Relaxed crystal structures

RbTiBr3 (P63/mmc), relaxed in r2SCAN+rVV10:
{"group": "P6_3/mmc", "cell": {"a": 7.468, "c": 6.183}, "sites": [["Rb", "2c", "1/3", "2/3", 0.25], ["Ti", "2a", 0, 0, 0], ["Br", "6h", 0.8318, 0.6636, 0.25]]}

RbVBr3 (P63/mmc), relaxed in r2SCAN+rVV10:
{"group": "P6_3/mmc", "cell": {"a": 7.38, "c": 6.183}, "sites": [["Rb", "2c", "1/3", "2/3", 0.25], ["V", "2a", 0, 0, 0], ["Br", "6h", 0.8345, 0.669, 0.25]]}

CsNbBr3 (P63/mmc), relaxed in r2SCAN+rVV10:
{"group": "P6_3/mmc", "cell": {"a": 7.735, "c": 6.023}, "sites": [["Cs", "2c", "1/3", "2/3", 0.25], ["Nb", "2a", 0, 0, 0], ["Br", "6h", 0.8307, 0.6614, 0.25]]}

CsTiBr3 (P63/mmc), relaxed in r2SCAN+rVV10:
{"group": "P6_3/mmc", "cell": {"a": 7.6, "c": 6.251}, "sites": [["Cs", "2c", "1/3", "2/3", 0.25], ["Ti", "2a", 0, 0, 0], ["Br", "6h", 0.8349, 0.6698, 0.25]]}

TlVBr3 (P63/mmc), relaxed in r2SCAN+rVV10:
{"group": "P6_3/mmc", "cell": {"a": 7.264, "c": 6.122}, "sites": [["Tl", "2c", "1/3", "2/3", 0.25], ["V", "2a", 0, 0, 0], ["Br", "6h", 0.8321, 0.6642, 0.25]]}

CsTcBr3 (P63/mmc), relaxed in r2SCAN+rVV10:
{"group": "P6_3/mmc", "cell": {"a": 7.476, "c": 5.991}, "sites": [["Cs", "2c", "1/3", "2/3", 0.25], ["Tc", "2a", 0, 0, 0], ["Br", "6h", 0.8385, 0.677, 0.25]]}
